Computed properties of Sr4BiMoH4 (Cmmm)

This crystal was modelled from Sr2BiF2 (I4/mmm; itself a constructed crystal) by replacing F by H, then replacing 50% of the Bi by Mo in an ordered pattern.

We optimised the atoms and lattice with plane-wave r2SCAN, keeping the symmetry. For comparison we relaxed it with the hybrid HSE06 and PBEsol.

Computing times, on virtual CPUs of a shared AMD EPYC server
Method | k-points | One run
r2SCAN | 6×6×6 | 2.4 min on 1 CPU
PBEsol | 6×6×6 | 68 s on 1 CPU
r2SCAN (second run) | 6×6×6 | 82 s on 1 CPU
HSE06 | 6×6×6 | 80 s on 12 CPUs
HISS | 6×6×6 | 84 s on 12 CPUs
PBEsol+DMFT (w2dynamics) | 6×6×6 | not given
One run is the wall time to compute the 10-atom cell from scratch, at fixed geometry with those k-points, plus any analysis of its bands, orbitals and charges, which differs between methods. DMFT's k-points and times are for primitive cells, which can have fewer atoms, and one run covers its bands and all the iterations of its loop.

A machine-learned potential finds that this structure, once disturbed, distorts and gains at least 23 meV per atom. HSE06 tends to make a metal's bands too wide and its moments too large, so a GGA is often nearer to measurement. The density of states is a broadened average over interpolated bands, and can be 20% or more from the value at the Fermi level itself. Bulk Sr4BiMoH4 was computed with parallel spins. At its relaxed geometry under PBEsol, the lower of two antiparallel starts ends within 15 meV per magnetic atom, so the true order is left open.

The crystal is orthorhombic (Cmmm). Its primitive cell in POSCAR format:
Sr4BiMoH4
1.0
4.0462 4.0462 0
-4.0453 4.0453 0
-2.0231 -2.0231 7.1518
H Sr Mo Bi
4 4 1 1
Direct
0.5 0.249 0.5
0 0.751 0.5
0 0.249 0.5
0.5 0.751 0.5
0.8468 0.5 0.6935
0.3462 0 0.6923
0.6538 0 0.3077
0.1532 0.5 0.3065
0 0 0
0.5 0.5 0

At 0 K, r2SCAN finds it unstable, with imaginary vibration at the zone centre (down to 642i cm⁻¹).

Property | r2SCAN | HSE06 | PBEsol
Formation energy (eV/atom) | −0.315 | −0.278 | −0.147
Spin moment per atom (μB) | 0.48 | 0.50 | 0.47
Volume per atom (Å³) | 23.41 | 23.58 | 22.28
Bulk modulus (GPa) | n/a | 32 | 34
Density of states within 0.4 eV of E_F (states/eV per atom) | 0.17 | 0.14 | 0.34
Shear modulus (GPa) | n/a | 15 | 17

It has no band gap in r2SCAN. It has none in HSE06 or HISS either. Dynamical mean-field theory (PBEsol+DMFT in w2dynamics; U = 3.2 eV and J = 0.53 eV on Mo d) describes the paramagnet at 600 K. Such results depend on U and J. The paramagnet is a bad metal, in which d electrons of Mo scatter too strongly to form quasiparticles, so it has no mass enhancement. It has unscreened d moments of up to 4.4 μB.